Relaxed structures: P42/nmc ZrO2(100) on R-3m SrZrN2(10-14)

4 cells of ZrO2(100) on 3 of SrZrN2(10-14), with [010] along [20-2-1]; the film is strained by −1.6% and −2.8% in the plane and +1.6% along its normal. The learned potential PET-MAD placed the film on the substrate, for up to three pairs of terminations. DFT then relaxed up to 6 Å on each side of the interface, with the rest of the substrate held and the rest of the film rigid, and the same atoms of each slab alone.

The interface (60 N, 88 O, 30 Sr and 74 Zr atoms), relaxed in r2SCAN+rVV10:
252
Lattice="0 7.0762 0 -10.1092 0 0 0 0 56" pbc="T T F"
Sr -8.425 6.736 6.597
Sr -5.055 6.736 6.597
Sr -1.685 6.736 6.597
N -6.747 1.75 6.819
N -3.377 1.75 6.819
N -0.007 1.75 6.819
Zr -8.423 3.191 7.028
Zr -5.053 3.191 7.028
Zr -1.683 3.191 7.028
N -6.745 4.767 7.037
N -3.376 4.767 7.037
N -0.006 4.767 7.037
N -8.426 3.311 9.108
N -5.057 3.311 9.108
N -1.687 3.311 9.108
Zr -6.74 4.92 9.229
Zr -3.371 4.92 9.229
Zr -0.001 4.92 9.229
Sr -10.108 1.275 9.268
Sr -6.738 1.275 9.268
Sr -3.368 1.275 9.268
N -8.426 6.377 9.393
N -5.056 6.377 9.393
N -1.687 6.377 9.393
N -6.74 4.934 11.523
N -3.37 4.934 11.523
N 0 4.934 11.523
Sr -8.424 2.919 11.684
Sr -5.055 2.919 11.684
Sr -1.685 2.919 11.684
Zr -8.424 6.458 11.684
Zr -5.055 6.458 11.684
Zr -1.685 6.458 11.684
N -6.74 0.905 11.846
N -3.37 0.905 11.846
N 0 0.905 11.846
N -8.424 6.538 13.961
N -5.055 6.538 13.961
N -1.685 6.538 13.961
Zr -6.74 0.986 14.122
Zr -3.37 0.986 14.122
Zr 0 0.986 14.122
Sr -6.74 4.524 14.122
Sr -3.37 4.524 14.122
Sr 0 4.524 14.122
N -8.424 2.51 14.283
N -5.055 2.51 14.283
N -1.685 2.51 14.283
N -6.74 1.067 16.398
N -3.37 1.067 16.398
N 0 1.067 16.398
Zr -8.424 2.591 16.559
Zr -5.055 2.591 16.559
Zr -1.685 2.591 16.559
Sr -8.424 6.129 16.559
Sr -5.055 6.129 16.559
Sr -1.685 6.129 16.559
N -6.74 4.115 16.721
N -3.37 4.115 16.721
N 0 4.115 16.721
N -8.424 2.671 18.836
N -5.055 2.671 18.836
N -1.685 2.671 18.836
Sr -6.74 0.657 18.997
Sr -3.37 0.657 18.997
Sr 0 0.657 18.997
Zr -6.74 4.195 18.997
Zr -3.37 4.195 18.997
Zr 0 4.195 18.997
N -8.424 5.719 19.158
N -5.055 5.719 19.158
N -1.685 5.719 19.158
N -6.74 4.276 21.273
N -3.37 4.276 21.273
N 0 4.276 21.273
Sr -8.424 2.262 21.434
Sr -5.055 2.262 21.434
Sr -1.685 2.262 21.434
Zr -8.424 5.8 21.434
Zr -5.055 5.8 21.434
Zr -1.685 5.8 21.434
N -6.74 0.248 21.596
N -3.37 0.248 21.596
N 0 0.248 21.596
N -8.424 5.881 23.71
N -5.055 5.881 23.71
N -1.685 5.881 23.71
Zr -6.74 0.329 23.872
Zr -3.37 0.329 23.872
Zr 0 0.329 23.872
Sr -6.74 3.867 23.872
Sr -3.37 3.867 23.872
Sr 0 3.867 23.872
N -8.424 1.853 24.033
N -5.055 1.853 24.033
N -1.685 1.853 24.033
N -6.74 0.402 26.104
N 0.001 0.41 26.112
N -3.381 0.418 26.182
Zr -8.426 1.895 26.227
Sr -8.442 5.462 26.176
Zr -5.014 1.932 26.279
Zr -1.714 1.928 26.359
N -6.676 3.444 26.399
N -0.083 3.448 26.424
Sr -5.021 5.473 26.394
Sr -1.735 5.48 26.431
N -3.398 3.4 26.616
N -8.392 2.059 28.376
N -8.38 4.993 28.543
Sr -6.816 0.042 28.637
Zr -6.9 3.544 28.57
Zr -10.011 3.568 28.597
Sr -9.923 0.049 28.689
N -1.549 1.97 28.825
N -5.108 2.008 28.861
N -5.113 5.051 29.026
N -1.46 5.137 29.009
Sr -3.358 0.022 29.082
Zr -3.553 3.478 29.126
O -9.794 3.489 30.875
O -7.069 3.492 30.86
O -9.761 0.007 31.031
O -7.079 7.063 30.989
O -2.125 0.006 31.127
O -2.235 3.499 31.066
Zr -1.069 5.269 31.119
O -4.618 0.002 31.164
Zr -1.06 1.787 31.181
O -4.571 3.47 31.16
Zr -5.836 5.264 31.174
Zr -5.873 1.762 31.256
Zr -8.531 3.525 32.629
Zr -8.509 7.04 32.652
O -9.887 1.796 32.842
O -7.349 1.775 32.811
O -9.869 5.242 32.827
O -7.344 5.252 32.788
O -2.287 1.757 32.932
O -4.8 5.266 32.948
O -2.288 5.277 32.911
Zr -3.422 7.049 32.901
O -4.807 1.756 32.991
Zr -3.416 3.52 32.95
Zr -0.783 1.746 34.716
O -9.422 3.518 34.669
O -6.938 3.515 34.74
O -1.88 3.519 34.714
Zr -0.775 5.285 34.704
O -6.945 7.05 34.71
O -4.406 7.042 34.744
O -9.435 7.053 34.655
O -1.874 7.051 34.709
Zr -5.919 1.745 34.779
O -4.412 3.523 34.762
Zr -5.91 5.282 34.763
O -9.889 1.747 36.535
O -7.344 1.746 36.535
O -4.835 1.747 36.535
O -2.29 1.746 36.535
Zr -8.406 3.515 36.535
Zr -3.351 3.515 36.535
O -9.889 5.285 36.535
O -7.344 5.284 36.535
O -4.835 5.285 36.535
O -2.29 5.284 36.535
Zr -8.406 7.053 36.535
Zr -3.351 7.053 36.535
Zr -5.86 1.741 38.361
Zr -0.805 1.741 38.361
O -9.434 3.507 38.362
O -6.924 3.51 38.361
O -4.379 3.507 38.362
O -1.869 3.51 38.361
Zr -5.86 5.279 38.361
Zr -0.805 5.279 38.361
O -9.434 7.045 38.362
O -6.924 7.048 38.361
O -4.379 7.045 38.362
O -1.869 7.048 38.361
O -9.889 1.747 40.188
O -7.344 1.746 40.188
O -4.835 1.747 40.188
O -2.29 1.746 40.188
Zr -8.406 3.515 40.188
Zr -3.351 3.515 40.188
O -9.889 5.285 40.188
O -7.344 5.284 40.188
O -4.835 5.285 40.188
O -2.29 5.284 40.188
Zr -8.406 7.053 40.188
Zr -3.351 7.053 40.188
Zr -5.86 1.741 42.015
Zr -0.805 1.741 42.015
O -9.434 3.507 42.015
O -6.924 3.51 42.014
O -4.379 3.507 42.015
O -1.869 3.51 42.014
Zr -5.86 5.279 42.015
Zr -0.805 5.279 42.015
O -9.434 7.045 42.015
O -6.924 7.048 42.014
O -4.379 7.045 42.015
O -1.869 7.048 42.014
O -9.889 1.747 43.841
O -7.344 1.746 43.842
O -4.835 1.747 43.841
O -2.29 1.746 43.842
Zr -8.406 3.515 43.841
Zr -3.351 3.515 43.841
O -9.889 5.285 43.841
O -7.344 5.284 43.842
O -4.835 5.285 43.841
O -2.29 5.284 43.842
Zr -8.406 7.053 43.841
Zr -3.351 7.053 43.841
Zr -5.908 1.744 45.566
Zr -0.853 1.744 45.566
O -6.902 3.514 45.584
O -1.847 3.514 45.584
Zr -5.908 5.282 45.566
Zr -0.853 5.282 45.566
O -6.902 7.052 45.584
O -1.847 7.052 45.584
O -9.419 3.517 45.7
O -4.364 3.517 45.7
O -9.419 7.055 45.7
O -4.364 7.055 45.7
O -10.072 1.746 47.499
O -7.551 1.745 47.529
O -5.018 1.746 47.499
O -2.496 1.745 47.529
O -10.072 5.284 47.499
O -7.551 5.283 47.529
O -5.018 5.284 47.499
O -2.496 5.283 47.529
Zr -8.734 3.514 47.753
Zr -3.68 3.514 47.753
Zr -8.734 7.052 47.753
Zr -3.68 7.052 47.753
Zr -6.242 1.746 49.1
Zr -1.188 1.746 49.1
Zr -6.242 5.284 49.1
Zr -1.188 5.284 49.1
O -9.998 3.516 49.364
O -7.378 3.514 49.428
O -4.943 3.516 49.364
O -2.323 3.514 49.428
O -9.998 7.054 49.364
O -7.378 7.052 49.428
O -4.943 7.054 49.364
O -2.323 7.052 49.428

The strained slab of P42/nmc ZrO2(100) alone (88 O and 44 Zr atoms), relaxed in r2SCAN+rVV10:
132
Lattice="0 7.0762 0 -10.1092 0 0 0 0 32" pbc="T T F"
O -9.986 3.505 6.831
O -7.375 3.505 6.773
O -4.931 3.505 6.83
O -2.321 3.505 6.773
O -9.987 7.043 6.831
O -7.375 7.043 6.774
O -4.932 7.043 6.83
O -2.32 7.043 6.773
Zr -6.227 1.736 7.085
Zr -1.172 1.736 7.085
Zr -6.226 5.274 7.085
Zr -1.171 5.274 7.085
Zr -8.716 3.505 8.442
Zr -3.662 3.505 8.441
Zr -8.716 7.043 8.442
Zr -3.662 7.043 8.441
O -10.047 1.736 8.681
O -7.524 1.736 8.669
O -4.992 1.736 8.681
O -2.47 1.736 8.669
O -10.047 5.274 8.682
O -7.524 5.274 8.668
O -4.992 5.274 8.681
O -2.47 5.274 8.668
O -9.425 3.505 10.487
O -4.37 3.505 10.486
O -9.425 7.043 10.487
O -4.37 7.043 10.486
Zr -5.906 1.736 10.609
Zr -0.852 1.736 10.609
O -6.91 3.505 10.593
O -1.856 3.505 10.593
Zr -5.907 5.274 10.609
Zr -0.852 5.274 10.609
O -6.91 7.043 10.593
O -1.856 7.043 10.593
O -9.888 1.737 12.346
O -7.343 1.736 12.347
O -4.833 1.737 12.346
O -2.288 1.736 12.347
Zr -8.404 3.505 12.346
Zr -3.35 3.505 12.346
O -9.888 5.275 12.346
O -7.343 5.274 12.347
O -4.833 5.275 12.346
O -2.288 5.274 12.347
Zr -8.404 7.043 12.346
Zr -3.35 7.043 12.346
Zr -5.858 1.731 14.173
Zr -0.804 1.731 14.173
O -9.432 3.497 14.173
O -6.922 3.5 14.173
O -4.377 3.497 14.173
O -1.867 3.5 14.173
Zr -5.858 5.269 14.173
Zr -0.804 5.269 14.173
O -9.432 7.035 14.173
O -6.922 7.038 14.173
O -4.377 7.035 14.173
O -1.867 7.038 14.173
O -9.888 1.737 15.999
O -7.343 1.736 16
O -4.833 1.737 15.999
O -2.288 1.736 16
Zr -8.404 3.505 15.999
Zr -3.35 3.505 15.999
O -9.888 5.275 15.999
O -7.343 5.274 16
O -4.833 5.275 15.999
O -2.288 5.274 16
Zr -8.404 7.043 15.999
Zr -3.35 7.043 15.999
Zr -5.858 1.731 17.826
Zr -0.804 1.731 17.826
O -9.432 3.497 17.826
O -6.922 3.5 17.826
O -4.377 3.497 17.826
O -1.867 3.5 17.826
Zr -5.858 5.269 17.826
Zr -0.804 5.269 17.826
O -9.432 7.035 17.826
O -6.922 7.038 17.826
O -4.377 7.035 17.826
O -1.867 7.038 17.826
O -9.888 1.737 19.652
O -7.343 1.736 19.653
O -4.833 1.737 19.652
O -2.288 1.736 19.653
Zr -8.404 3.505 19.652
Zr -3.35 3.505 19.652
O -9.888 5.275 19.652
O -7.343 5.274 19.653
O -4.833 5.275 19.652
O -2.288 5.274 19.653
Zr -8.404 7.043 19.652
Zr -3.35 7.043 19.652
Zr -5.906 1.734 21.377
Zr -0.851 1.734 21.377
O -6.9 3.504 21.395
O -1.846 3.504 21.395
Zr -5.906 5.273 21.377
Zr -0.851 5.273 21.377
O -6.9 7.042 21.395
O -1.846 7.042 21.395
O -9.417 3.507 21.512
O -4.362 3.507 21.512
O -9.417 7.045 21.512
O -4.362 7.045 21.512
O -10.071 1.736 23.311
O -7.549 1.735 23.341
O -5.016 1.736 23.311
O -2.495 1.735 23.341
O -10.071 5.274 23.311
O -7.549 5.273 23.341
O -5.016 5.274 23.311
O -2.495 5.273 23.341
Zr -8.733 3.504 23.564
Zr -3.678 3.504 23.564
Zr -8.733 7.042 23.564
Zr -3.678 7.042 23.564
Zr -6.241 1.736 24.912
Zr -1.186 1.736 24.912
Zr -6.241 5.274 24.912
Zr -1.186 5.274 24.912
O -9.996 3.506 25.175
O -7.377 3.504 25.24
O -4.941 3.506 25.175
O -2.322 3.504 25.24
O -9.996 7.044 25.175
O -7.377 7.042 25.24
O -4.941 7.044 25.175
O -2.322 7.042 25.24
